Relaxed structures from a DFT study of Ni substituting for Al at the asymmetric 35.4° grain boundary (1 -4 1)/(-11 -4 5) (Σ27) in CsCl-type NiAl

They can include metastable forms and reference structures, such as a clean host or a free molecule. Learned potentials proposed many of the starting structures, and made any amorphous part.

A form of the boundary (Al135Ni143), relaxed in r2SCAN:
278
Lattice="9.498 0 0.0005 -4.3173 10.99 -0.0009 0.3197 4.7027 31.8841" pbc="T T T"
Al 0.844 1.836 0.017
Ni 5.596 1.842 0.013
Ni -2.159 5.495 0
Al 2.59 5.495 0
Ni -2.985 8.111 0.644
Ni 3.028 0.822 0.69
Al 7.769 0.812 0.673
Al -0.019 4.479 0.695
Ni 4.74 4.489 0.681
Al 1.751 8.135 0.657
Al -0.841 7.1 1.338
Ni 3.902 7.105 1.321
Ni 2.135 3.481 1.36
Al 6.878 3.474 1.384
Ni -3.871 10.786 1.353
Al 0.868 10.782 1.355
Al 4.294 2.469 2.04
Ni 1.306 6.095 2.035
Al 6.05 6.088 2.03
Al -1.703 9.767 2.013
Ni -0.472 2.467 2.09
Ni 3.035 9.763 2.051
Al 5.237 8.725 2.633
Al 1.724 1.445 2.692
Ni 6.452 1.436 2.663
Ni -1.313 5.058 2.746
Al 3.446 5.087 2.718
Ni 0.479 8.722 2.673
Ni -2.096 7.686 3.342
Al 0.848 4.097 3.391
Al 2.614 7.69 3.353
Ni -0.413 11.428 3.403
Al 4.298 11.412 3.352
Ni 5.579 4.089 3.458
Ni 4.749 6.691 4.04
Ni -3.019 10.429 4.008
Ni 2.944 3.096 4.064
Al 0.005 6.676 4.076
Al 1.789 10.426 4.112
Al 7.72 2.98 4.196
Ni 3.993 9.248 4.579
Al -0.801 9.349 4.63
Ni 0.456 2.079 4.694
Al 5.121 2.086 4.71
Ni 2.163 5.686 4.822
Al 6.913 5.669 4.787
Ni 1.31 8.28 5.294
Al 6.108 8.297 5.281
Ni -0.458 4.646 5.376
Al 2.552 1.092 5.462
Al 4.3 4.697 5.488
Al 4.954 11.079 5.931
Ni 0.364 11.104 6.006
Ni -1.286 7.33 6.078
Al 1.573 3.641 6.201
Ni 6.326 3.677 6.207
Al 3.48 7.386 6.17
Ni -2.171 9.969 6.416
Ni 2.702 10.054 6.384
Al 6.953 1.406 6.61
Al 0.909 6.393 6.848
Ni 5.752 6.386 6.789
Ni 4.995 9.009 7.215
Ni -0.345 2.368 7.34
Al 0.113 9.041 7.274
Ni 2.975 5.163 7.381
Al 4.488 2.182 7.526
Al 7.909 4.914 7.485
Ni 1.382 11.015 8.226
Al -3.285 11.077 8.162
Al 2.719 8.964 8.413
Ni 0.642 4.685 8.528
Al 5.273 4.733 8.47
Ni -0.772 6.929 8.516
Ni -2.017 8.98 8.479
Ni 4.043 6.976 8.572
Al 1.905 2.644 8.743
Ni 6.654 2.699 8.722
Ni -1.055 11.54 8.987
Al 3.666 11.532 8.967
Al 6.246 7.231 9.342
Ni 1.493 7.159 9.35
Ni 0.186 9.347 9.563
Ni 4.974 9.425 9.561
Al 8.813 3.103 9.808
Ni 7.453 5.15 9.828
Al 2.766 5.192 9.76
Ni 4.07 3.075 9.857
Ni -3.702 12.011 10.282
Al 1.03 12.032 10.258
Al -2.316 9.951 10.547
Ni 2.379 10.025 10.543
Ni -1.26 7.768 10.747
Al 3.573 7.798 10.728
Al 0.126 5.714 10.751
Ni 4.917 5.686 10.832
Ni 1.435 3.569 11.037
Al 6.18 3.569 11.047
Al -1.535 12.504 11.292
Ni 3.229 12.527 11.272
Al 4.502 10.422 11.644
Al 0.997 8.281 11.668
Ni -0.222 10.463 11.694
Ni 5.771 8.276 11.805
Ni 2.272 6.16 11.988
Al 7.033 6.157 12.016
Al 3.599 4.069 12.172
Ni 8.356 4.054 12.155
Al 0.164 1.989 12.457
Ni 4.908 1.995 12.474
Ni -2.829 10.901 12.74
Al 1.929 10.911 12.736
Al -1.557 8.764 12.943
Ni 3.162 8.781 12.913
Al 4.453 6.647 13.117
Ni -0.274 6.651 13.071
Al 1 4.546 13.303
Ni 5.738 4.532 13.304
Ni 2.315 2.466 13.55
Al 7.076 2.461 13.556
Al -0.69 11.363 13.861
Ni 4.075 11.363 13.856
Ni 0.616 9.252 14.02
Al 5.342 9.243 14.058
Al 1.873 7.138 14.232
Ni 6.607 7.136 14.252
Ni 3.156 5.022 14.443
Al 7.914 5.03 14.439
Al 4.465 2.932 14.701
Ni 9.214 2.933 14.669
Al -3.282 11.831 14.969
Ni 1.476 11.842 14.951
Ni -1.995 9.726 15.176
Al 2.763 9.722 15.183
Al -0.703 7.61 15.361
Ni 4.036 7.61 15.381
Ni 0.575 5.501 15.552
Al 5.321 5.499 15.586
Al 1.874 3.393 15.805
Ni 6.631 3.402 15.797
Ni -1.129 12.288 16.087
Al 3.628 12.298 16.079
Al 0.181 10.191 16.299
Ni 4.927 10.19 16.332
Ni 1.465 8.08 16.504
Al 6.205 8.08 16.523
Al 2.739 5.968 16.702
Ni 7.497 5.965 16.708
Ni 4.026 3.849 16.934
Al 8.784 3.86 16.916
Ni -3.712 12.757 17.215
Al 1.037 12.758 17.184
Al -2.412 10.661 17.445
Ni 2.346 10.669 17.442
Ni -1.105 8.554 17.633
Al 3.629 8.552 17.653
Al 0.16 6.448 17.826
Ni 4.886 6.439 17.864
Ni 1.427 4.327 18.028
Al 6.192 4.328 18.024
Al -1.574 13.23 18.328
Ni 3.187 13.224 18.335
Al 4.501 11.145 18.581
Ni -0.236 11.159 18.58
Al 1.049 9.044 18.767
Ni 5.776 9.04 18.814
Al 7.059 6.927 18.942
Ni 2.34 6.91 18.972
Al 3.573 4.78 19.148
Ni 8.331 4.79 19.144
Ni 0.594 13.696 19.411
Al 5.338 13.701 19.428
Ni -2.855 11.637 19.729
Al 1.903 11.622 19.712
Al -1.531 9.533 19.869
Ni 3.23 9.531 19.897
Ni -0.269 7.415 20.08
Ni 5.724 5.227 20.191
Al 1 5.268 20.24
Al 4.505 7.41 20.216
Ni 2.273 3.164 20.613
Al 7.037 3.187 20.592
Al -0.679 12.122 20.838
Ni 4.067 12.122 20.848
Ni 6.762 7.922 21.137
Ni 0.585 10.005 21.052
Al 5.376 9.977 21.134
Al 1.929 7.893 21.156
Ni 3.123 5.665 21.342
Al 7.818 5.74 21.337
Al 4.472 3.659 21.627
Ni 9.204 3.68 21.602
Ni 1.432 12.616 22.028
Ni -1.951 10.541 22.057
Al 2.736 10.499 22.124
Al -3.311 12.588 22.077
Ni 0.528 6.265 22.323
Ni 5.316 6.344 22.322
Al -0.745 8.46 22.542
Ni 4.009 8.531 22.534
Al 1.836 4.158 22.917
Ni 6.557 4.15 22.897
Al 3.597 13.047 23.142
Ni -1.152 12.991 23.162
Ni 1.459 8.714 23.313
Ni 7.519 6.711 23.405
Ni 6.274 8.761 23.369
Al 0.229 10.957 23.415
Ni 4.86 11.005 23.357
Al 2.783 6.726 23.471
Al 8.787 4.613 23.723
Ni 4.12 4.675 23.658
Al -2.407 10.777 24.399
Al 1.013 13.508 24.358
Ni 2.527 10.528 24.504
Ni 5.847 13.323 24.544
Al 5.389 6.65 24.61
Ni 0.507 6.682 24.669
Al 4.593 9.297 25.036
Ni -0.25 9.304 25.096
Al -1.451 14.285 25.274
Ni 2.8 5.636 25.5
Ni 7.673 5.721 25.469
Al 2.022 8.305 25.714
Ni -0.824 12.014 25.678
Al 3.929 12.05 25.683
Ni 6.788 8.361 25.806
Ni 5.138 4.586 25.879
Al 0.548 4.612 25.954
Al 1.202 10.993 26.396
Al 2.95 14.598 26.422
Ni 5.96 11.045 26.509
Al -0.606 7.394 26.603
Ni 4.192 7.41 26.591
Al -1.411 10.022 27.098
Ni 3.339 10.004 27.063
Al 0.381 13.605 27.174
Ni 5.046 13.611 27.191
Al 6.303 6.342 27.255
Ni 1.509 6.442 27.305
Al -2.218 12.71 27.688
Al 3.713 5.265 27.772
Ni 0.753 9 27.844
Al 5.497 9.014 27.808
Ni 2.558 12.595 27.82
Ni 8.521 5.261 27.876
Ni -0.077 11.602 28.426
Al 1.204 4.279 28.532
Ni 5.915 4.263 28.481
Al 2.888 8 28.531
Ni 7.598 8.005 28.542
Al 4.654 11.594 28.493
Ni 6.815 10.633 29.138
Ni 5.023 6.968 29.212
Al 2.056 10.604 29.166
Al 3.778 14.246 29.192
Ni -0.95 14.254 29.222
Al 0.265 6.966 29.252
Ni 2.467 5.927 29.833
Ni 4.196 9.595 29.849
Al 1.208 13.221 29.844
Ni 5.974 13.223 29.794
Al 7.205 5.923 29.871
Al -0.548 9.603 29.854
Al 4.634 4.909 30.529
Ni 9.373 4.905 30.532
Al 6.342 8.591 30.546
Al -1.376 12.216 30.5
Ni 3.367 12.209 30.525
Ni 1.6 8.585 30.564
Al 3.751 7.556 31.227
Ni 8.487 7.58 31.24
Ni 0.762 11.202 31.204
Al 5.521 11.212 31.19
Al -2.267 14.878 31.212
Ni 2.474 14.869 31.194
Ni -0.094 13.848 31.871
Al 4.658 13.854 31.867

A form of the boundary (Al135Ni143), relaxed in r2SCAN:
278
Lattice="9.498 0 -0.004 -4.3173 10.99 0.0017 1.6817 3.8878 31.8032" pbc="T T T"
Ni -2.159 5.495 0
Al 2.59 5.495 0
Ni -0.421 9.161 0.005
Al 4.316 9.158 0.009
Ni 3.021 0.823 0.705
Al 7.763 0.811 0.671
Al 0.005 4.472 0.662
Ni 4.74 4.471 0.673
Ni -3.018 8.145 0.694
Al 1.74 8.146 0.685
Ni 2.16 3.45 1.348
Al 6.906 3.452 1.33
Al -0.852 7.124 1.353
Ni 3.899 7.113 1.373
Ni -3.891 10.788 1.353
Al 0.863 10.788 1.354
Ni -0.433 2.442 2.021
Al 4.303 2.439 2.035
Ni 1.322 6.081 2.027
Al 6.061 6.102 2.015
Al -1.723 9.772 2.028
Ni 3.034 9.778 2.059
Al 1.707 1.435 2.722
Ni 6.452 1.442 2.684
Ni -1.287 5.069 2.674
Al 3.468 5.06 2.699
Al 5.183 8.75 2.717
Ni 0.443 8.759 2.708
Ni 3.849 0.422 3.43
Al 8.613 0.439 3.385
Al 0.871 4.048 3.369
Ni 5.628 4.058 3.365
Ni -2.148 7.737 3.401
Al 2.604 7.733 3.374
Al 7.76 3.038 4.049
Al 0.045 6.697 3.998
Ni 4.79 6.684 4.029
Ni -3.047 10.398 4.011
Al 1.726 10.402 4.041
Ni 2.998 3.023 4.093
Al 5.158 2.066 4.728
Ni 2.193 5.65 4.703
Al 6.93 5.661 4.699
Al -0.897 9.37 4.735
Ni 3.887 9.394 4.745
Ni 0.411 2.073 4.796
Ni -0.437 4.652 5.34
Ni 7.251 1.064 5.435
Al 4.336 4.639 5.407
Ni 1.275 8.398 5.362
Al 2.544 0.947 5.536
Al 6.099 8.393 5.454
Ni -1.183 7.21 5.948
Al 3.5 7.321 5.972
Ni 0.436 11.019 5.989
Al 5.07 11.053 6.037
Ni 6.507 3.637 6.135
Al 1.714 3.666 6.185
Ni 5.642 6.259 6.639
Ni 3.851 2.626 6.738
Al 0.916 6.219 6.688
Al 8.611 2.674 6.843
Al 2.527 10.081 6.841
Ni 4.657 9.07 7.325
Ni 1.122 1.635 7.422
Ni 3.119 5.32 7.4
Al -0.192 9.108 7.391
Al 5.855 1.548 7.505
Al 7.86 5.3 7.486
Ni 2.106 7.975 7.734
Ni 7.044 8.07 7.723
Al -2.769 10.384 7.968
Al 5.311 4.358 8.153
Ni 4.013 11.554 8.375
Ni 0.973 4.503 8.528
Ni -0.254 6.993 8.571
Al 4.434 7.02 8.577
Ni -0.501 11.411 8.552
Ni 7.205 2.967 8.722
Al 2.637 2.577 8.821
Ni 0.914 9.182 9.518
Al 3.309 9.352 9.498
Ni 5.694 8.941 9.569
Al 9.429 2.599 9.661
Ni 2.079 6.887 9.716
Al 6.954 6.878 9.696
Ni 4.789 2.693 9.855
Al 3.332 4.914 9.851
Ni 8.24 4.867 9.852
Al 1.689 11.501 10.012
Ni -3.041 11.573 10.061
Al -1.497 9.479 10.156
Ni 5.628 5.123 10.669
Al 0.796 5.287 10.874
Ni -0.374 7.414 10.898
Ni 4.262 7.416 10.872
Al 6.901 3.133 11.055
Ni 2.053 3.159 11.053
Al -0.881 12.048 11.098
Ni 3.869 12.004 11.106
Al 5.117 9.943 11.568
Ni 0.379 9.998 11.7
Al 1.836 7.982 11.763
Ni 6.55 7.977 11.816
Ni 2.897 5.747 12.049
Al 7.727 5.757 12.017
Al 4.267 3.636 12.112
Ni 9.024 3.599 12.123
Al 0.795 1.514 12.329
Ni 5.563 1.514 12.308
Ni -2.15 10.491 12.558
Al 2.588 10.477 12.627
Al 5.135 6.271 12.953
Al -0.87 8.397 12.981
Ni 0.405 6.263 13.149
Ni 3.879 8.429 13.085
Al 1.655 4.107 13.299
Ni 6.404 4.111 13.252
Ni 2.965 2.013 13.436
Al 7.723 1.999 13.468
Ni 4.742 10.929 13.797
Al -0.029 10.965 13.821
Al 6.071 8.871 14.04
Ni 1.309 8.874 14.07
Al 2.556 6.736 14.244
Ni 7.288 6.728 14.19
Ni 3.837 4.617 14.339
Al 8.577 4.581 14.384
Al 5.126 2.502 14.611
Ni 9.858 2.473 14.603
Al -2.598 11.423 14.894
Ni 2.144 11.441 14.927
Ni -1.281 9.344 15.209
Al 3.444 9.349 15.215
Ni 4.745 7.192 15.317
Al -0.039 7.211 15.358
Ni 1.211 5.078 15.513
Al 5.982 5.067 15.49
Al 2.544 2.983 15.74
Ni 7.292 2.973 15.741
Ni -0.429 11.905 16.06
Al 4.319 11.895 16.061
Al 0.881 9.81 16.311
Ni 5.651 9.8 16.288
Al 6.902 7.667 16.443
Ni 2.117 7.686 16.484
Al 3.419 5.529 16.586
Ni 8.144 5.534 16.592
Ni 4.718 3.437 16.874
Al 9.461 3.455 16.907
Ni -2.995 12.405 17.198
Al 1.737 12.376 17.19
Al -1.715 10.297 17.417
Ni 3.026 10.261 17.462
Ni -0.426 8.149 17.611
Al 4.306 8.141 17.557
Ni 5.554 6.003 17.731
Al 0.791 6.007 17.761
Ni 2.121 3.949 18.004
Al 6.891 3.913 17.98
Al -0.861 12.879 18.333
Ni 3.898 12.865 18.365
Ni 0.458 10.767 18.549
Al 5.207 10.771 18.502
Ni 2.983 6.448 18.716
Ni 6.457 8.615 18.652
Al 7.733 6.48 18.82
Al 1.728 8.607 18.848
Al 4.274 4.401 19.174
Ni 9.013 4.387 19.242
Ni 1.3 13.364 19.493
Al 6.067 13.363 19.472
Al 2.596 11.242 19.689
Ni -2.161 11.279 19.678
Al -0.865 9.12 19.784
Ni 3.965 9.131 19.752
Ni 0.312 6.9 19.985
Al 5.026 6.896 20.038
Ni 6.484 4.88 20.101
Al 1.745 4.934 20.233
Al 7.744 2.83 20.703
Ni 2.993 2.874 20.695
Al -0.039 11.744 20.746
Ni 4.809 11.718 20.748
Ni 2.6 7.462 20.929
Ni 7.236 7.463 20.903
Al 6.066 9.591 20.927
Ni 1.234 9.755 21.132
Al 8.36 5.399 21.645
Ni 9.904 3.305 21.74
Al 5.174 3.377 21.789
Ni -1.377 10.011 21.949
Al 3.53 9.963 21.95
Ni 2.074 12.185 21.946
Al -0.092 8 22.105
Ni 4.784 7.991 22.085
Al -2.567 12.279 22.14
Ni 1.169 5.937 22.232
Al 3.553 5.526 22.303
Ni 5.948 5.696 22.283
Al 4.226 12.301 22.98
Ni -0.342 11.911 23.079
Ni 7.364 3.467 23.248
Al 2.428 7.857 23.224
Ni 7.116 7.885 23.23
Ni 5.89 10.375 23.273
Ni 2.849 3.324 23.426
Al 1.552 10.52 23.648
Al 9.631 4.494 23.833
Ni -0.182 6.808 24.078
Ni 4.757 6.903 24.067
Al -0.997 9.578 24.315
Al 1.007 13.33 24.296
Al 7.054 5.769 24.41
Ni 3.743 9.558 24.401
Ni 5.74 13.243 24.379
Ni 2.206 5.808 24.476
Al 4.335 4.797 24.96
Al -1.748 12.204 24.958
Al 5.946 8.659 25.113
Ni 3.011 12.251 25.063
Ni 1.221 8.619 25.162
Al 5.148 11.212 25.616
Ni 0.355 11.24 25.666
Al 1.793 3.824 25.764
Ni 6.426 3.859 25.812
Al 3.362 7.556 25.829
Ni 8.045 7.668 25.853
Al 0.763 6.485 26.347
Al 4.319 13.931 26.265
Ni 5.587 6.48 26.438
Al 2.527 10.239 26.394
Ni -0.388 13.813 26.366
Ni 7.3 10.226 26.461
Ni 6.451 12.805 27.004
Ni 2.976 5.484 27.056
Al 7.759 5.508 27.066
Al -0.068 9.217 27.102
Ni 4.669 9.228 27.098
Al 1.705 12.812 27.073
Ni 3.865 11.854 27.708
Al 5.136 4.476 27.76
Ni 9.91 4.48 27.79
Ni 2.073 8.194 27.772
Al 6.818 8.18 27.803
Al -0.898 11.84 27.752
Al 4.258 7.145 28.427
Ni 9.01 7.141 28.4
Ni 1.235 10.82 28.436
Al 5.991 10.83 28.432
Al -1.751 14.439 28.416
Ni 3.014 14.456 28.371
Al 1.68 6.128 29.084
Ni 6.42 6.118 29.093
Al 3.394 9.818 29.102
Ni 8.149 9.809 29.127
Ni 0.41 13.436 29.117
Al 5.156 13.443 29.079
Ni 3.828 5.1 29.742
Al 8.585 5.106 29.773
Al 0.802 8.776 29.786
Ni 5.541 8.797 29.774
Al 2.56 12.439 29.766
Ni 7.296 12.436 29.779
Al 6 4.089 30.447
Ni 10.754 4.09 30.448
Ni 2.963 7.765 30.428
Al 7.715 7.754 30.448
Al -0.044 11.426 30.471
Ni 4.702 11.428 30.453
Al 5.123 6.732 31.116
Ni 9.88 6.732 31.106
Ni 2.122 10.406 31.128
Al 6.857 10.406 31.139
Al -0.9 14.067 31.13
Ni 3.841 14.055 31.096
Al 2.546 5.72 31.792
Ni 7.283 5.717 31.796
